Relaxed structures from a DFT study of gaseous WCpH2; name: (cyclopentadienyl)dihydridotungsten

They can include metastable forms and fragments. An ion may have rearranged or come apart. Learned potentials proposed many of the starting structures.

The neutral form of WCpH2 (5 C, 7 H and 1 W atoms, quartet), relaxed in ωB97X-D3(BJ):
13
pbc="F F F"
W 0.636 0.759 -0.93
C 0.277 0.255 1.303
C -0.999 0.592 0.769
C -1.285 -0.351 -0.258
C -0.234 -1.329 -0.287
C 0.73 -0.955 0.678
H 0.802 0.796 2.091
H -1.615 1.444 1.055
H -2.175 -0.359 -0.887
H -0.182 -2.191 -0.951
H 1.662 -1.477 0.894
H 0.449 2.448 -1.414
H 1.934 0.369 -2.061

The cation of WCpH2 (5 C, 7 H and 1 W atoms, charge +1, triplet), relaxed in ωB97X-D3(BJ):
13
pbc="F F F"
W 0.812 0.503 -1.014
C 0.294 0.308 1.273
C -0.934 0.682 0.665
C -1.272 -0.313 -0.291
C -0.27 -1.328 -0.255
C 0.706 -0.941 0.72
H 0.84 0.883 2.024
H -1.499 1.592 0.87
H -2.14 -0.298 -0.953
H -0.256 -2.241 -0.855
H 1.6 -1.505 0.998
H 0.094 2.02 -0.894
H 2.025 0.638 -2.288

The anion of WCpH2 (5 C, 7 H and 1 W atoms, charge -1, triplet), relaxed in ωB97X-D3(BJ):
13
pbc="F F F"
W 0.395 1.021 -0.737
C -0.902 0.331 0.957
C -1.271 -0.399 -0.242
C -0.166 -1.269 -0.561
C 0.888 -1.022 0.344
C 0.481 0.014 1.263
H -1.54 1.021 1.511
H -2.26 -0.443 -0.699
H -0.121 -1.94 -1.421
H 1.881 -1.472 0.301
H 1.042 0.331 2.143
H -0.032 2.786 -0.73
H 1.605 1.041 -2.129
